Relaxed structures from a DFT study of Ni(CH3N(CH3)CHCH(CH3)O) adsorbed on Si-terminated NiSi2(111)

They can include metastable forms and reference structures, such as a clean host or a free molecule. Learned potentials proposed many of the starting structures, and made any amorphous part.

A slab (C5H11NNi37OSi72), relaxed in rev-vdW-DF2 with the first 54 atoms held:
127
Lattice="11.5344 0 0 -5.7672 9.9891 0 0 0 27.5" pbc="T T F"
Si 0 2.22 6
Si 3.845 2.22 6
Si 7.69 2.22 6
Si -1.922 5.55 6
Si 1.922 5.55 6
Si 5.767 5.55 6
Si -3.845 8.879 6
Si 0 8.879 6
Si 3.845 8.879 6
Ni 1.922 1.11 6.785
Ni 5.767 1.11 6.785
Ni 9.612 1.11 6.785
Ni 0 4.44 6.785
Ni 3.845 4.44 6.785
Ni 7.69 4.44 6.785
Ni -1.922 7.769 6.785
Ni 1.922 7.769 6.785
Ni 5.767 7.769 6.785
Si 0 0 7.57
Si 3.845 0 7.57
Si 7.69 0 7.57
Si -1.922 3.33 7.57
Si 1.922 3.33 7.57
Si 5.767 3.33 7.57
Si -3.845 6.659 7.57
Si 0 6.659 7.57
Si 3.845 6.659 7.57
Si 1.922 1.11 9.139
Si 5.767 1.11 9.139
Si 9.612 1.11 9.139
Si 0 4.44 9.139
Si 3.845 4.44 9.139
Si 7.69 4.44 9.139
Si -1.922 7.769 9.139
Si 1.922 7.769 9.139
Si 5.767 7.769 9.139
Ni 0 0 9.924
Ni 3.845 0 9.924
Ni 7.69 0 9.924
Ni -1.922 3.33 9.924
Ni 1.922 3.33 9.924
Ni 5.767 3.33 9.924
Ni -3.845 6.659 9.924
Ni 0 6.659 9.924
Ni 3.845 6.659 9.924
Si 0 2.22 10.709
Si 3.845 2.22 10.709
Si 7.69 2.22 10.709
Si -1.922 5.55 10.709
Si 1.922 5.55 10.709
Si 5.767 5.55 10.709
Si -3.845 8.879 10.709
Si 0 8.879 10.709
Si 3.845 8.879 10.709
Si -1.888 3.303 12.281
Si 1.95 3.305 12.28
Si 5.795 3.299 12.268
Si 0.029 6.642 12.279
Si -3.812 6.653 12.271
Si 3.853 6.66 12.263
Si -5.731 9.973 12.278
Si -1.881 9.966 12.284
Si 1.966 9.96 12.277
Ni 5.771 5.547 12.984
Ni 0.032 2.196 13.064
Ni 3.884 2.197 13.065
Ni 7.72 2.18 13.053
Ni -1.894 5.533 13.061
Ni 1.95 5.534 13.065
Ni -3.807 8.858 13.067
Ni 0.051 8.853 13.079
Ni 3.895 8.864 13.102
Si 0.03 4.412 13.848
Si 3.87 4.418 13.838
Si 7.703 4.416 13.754
Si 1.957 1.087 13.86
Si 5.807 1.08 13.878
Si 9.652 1.101 13.896
Si -1.882 7.749 13.855
Si 1.976 7.748 13.894
Si 5.821 7.752 13.889
Si 5.791 5.527 15.265
Si 1.972 5.528 15.448
Si 0.077 2.178 15.47
Si 3.917 2.176 15.45
Si 7.743 2.171 15.453
Si -1.887 5.51 15.457
Si -3.765 8.835 15.478
Si 0.093 8.836 15.463
Si 3.946 8.861 15.5
Ni 7.675 4.396 15.983
Ni 0.042 4.405 16.143
Ni 3.873 4.401 16.135
Ni -1.829 7.731 16.149
Ni 5.835 1.047 16.206
Ni 2.001 1.072 16.166
Ni 9.686 1.121 16.219
Ni 2.028 7.743 16.224
Ni 5.876 7.722 16.205
Si 5.814 3.246 16.9
Si 1.952 3.298 16.895
Si 0.081 6.619 16.886
Si -1.862 9.932 16.902
Si -5.695 9.96 16.941
Si 2.013 9.977 16.927
Si -1.939 3.378 16.961
Si -3.673 6.538 17.026
Si 3.9 6.621 16.974
Ni 5.78 5.435 17.506
O 9.219 3.772 18.558
H -1.365 5.616 18.645
C -3.391 6.057 18.917
C -2.205 5.082 19.144
N 6.728 5.677 19.333
H 6.165 7.719 19.427
H -3.099 6.96 19.484
H 7.139 3.629 19.701
C 6.116 6.817 20.052
H 5.536 4.207 20.245
C 6.603 4.461 20.17
H 5.061 6.59 20.258
H -0.771 4.426 20.606
C -1.768 4.889 20.597
H 6.648 6.999 21.006
H 9.086 4.23 21.148
H -1.707 5.858 21.115
H 6.998 4.637 21.186

A slab (C5H11NNi37OSi72), relaxed in rev-vdW-DF2 with the first 54 atoms held:
127
Lattice="11.5344 0 0 -5.7672 9.9891 0 0 0 27.5" pbc="T T F"
Si 0 2.22 6
Si 3.845 2.22 6
Si 7.69 2.22 6
Si -1.922 5.55 6
Si 1.922 5.55 6
Si 5.767 5.55 6
Si -3.845 8.879 6
Si 0 8.879 6
Si 3.845 8.879 6
Ni 1.922 1.11 6.785
Ni 5.767 1.11 6.785
Ni 9.612 1.11 6.785
Ni 0 4.44 6.785
Ni 3.845 4.44 6.785
Ni 7.69 4.44 6.785
Ni -1.922 7.769 6.785
Ni 1.922 7.769 6.785
Ni 5.767 7.769 6.785
Si 0 0 7.57
Si 3.845 0 7.57
Si 7.69 0 7.57
Si -1.922 3.33 7.57
Si 1.922 3.33 7.57
Si 5.767 3.33 7.57
Si -3.845 6.659 7.57
Si 0 6.659 7.57
Si 3.845 6.659 7.57
Si 1.922 1.11 9.139
Si 5.767 1.11 9.139
Si 9.612 1.11 9.139
Si 0 4.44 9.139
Si 3.845 4.44 9.139
Si 7.69 4.44 9.139
Si -1.922 7.769 9.139
Si 1.922 7.769 9.139
Si 5.767 7.769 9.139
Ni 0 0 9.924
Ni 3.845 0 9.924
Ni 7.69 0 9.924
Ni -1.922 3.33 9.924
Ni 1.922 3.33 9.924
Ni 5.767 3.33 9.924
Ni -3.845 6.659 9.924
Ni 0 6.659 9.924
Ni 3.845 6.659 9.924
Si 0 2.22 10.709
Si 3.845 2.22 10.709
Si 7.69 2.22 10.709
Si -1.922 5.55 10.709
Si 1.922 5.55 10.709
Si 5.767 5.55 10.709
Si -3.845 8.879 10.709
Si 0 8.879 10.709
Si 3.845 8.879 10.709
Si 1.948 3.309 12.281
Si 5.792 3.299 12.267
Si 9.632 3.292 12.277
Si -3.807 6.637 12.27
Si 0.039 6.644 12.284
Si 3.861 6.647 12.27
Si -5.735 9.973 12.271
Si -1.877 9.98 12.284
Si 1.954 9.98 12.271
Ni -1.891 5.504 13.043
Ni 5.795 5.527 13.003
Ni 0.026 2.188 13.063
Ni 3.881 2.204 13.071
Ni 7.696 2.197 13.102
Ni 1.96 5.532 13.077
Ni -3.809 8.861 13.051
Ni 0.058 8.877 13.074
Ni 3.878 8.868 13.056
Si -1.874 7.74 13.756
Si 5.799 7.752 13.813
Si 1.962 1.092 13.856
Si 9.633 1.095 13.866
Si 0.041 4.405 13.851
Si 3.881 4.413 13.868
Si 7.722 4.419 13.868
Si 1.969 7.755 13.883
Si 5.781 1.086 13.951
Si 5.81 5.521 15.288
Si 0.047 2.168 15.449
Si -1.849 5.483 15.435
Si -3.756 8.843 15.439
Si 3.899 8.866 15.439
Si 3.904 2.207 15.488
Si 7.679 2.198 15.502
Si 1.978 5.532 15.47
Si 0.091 8.862 15.485
Ni -1.794 7.695 15.981
Ni 5.828 7.757 16.085
Ni 1.984 1.068 16.156
Ni 9.628 1.097 16.172
Ni 0.074 4.374 16.159
Ni 3.909 4.427 16.174
Ni 7.735 4.434 16.171
Ni 2.012 7.753 16.206
Ni 5.758 1.064 16.306
Si -1.881 3.322 16.889
Si 1.98 3.277 16.902
Si 0.053 6.622 16.903
Si -3.717 6.739 16.918
Si 3.896 6.66 16.935
Si -5.725 9.963 16.876
Si 1.958 9.963 16.943
Si 5.813 3.291 17.036
Si -1.951 9.827 17.022
Ni 5.826 5.567 17.53
O -2.164 9.172 18.558
C -3.533 7.108 18.805
H -4.173 9.188 19.064
H -2.673 6.507 19.151
N 6.733 6.409 19.321
H 5.457 8.105 19.253
C -3.27 8.579 19.263
H 7.766 4.619 19.754
C 5.719 7.291 19.941
H 4.817 6.693 20.126
C 7.082 5.318 20.253
H 6.167 4.776 20.53
C -2.874 8.668 20.736
H 6.065 7.714 20.899
H -1.917 8.145 20.881
H -2.742 9.72 21.022
H 7.564 5.713 21.167
H -3.622 8.216 21.401
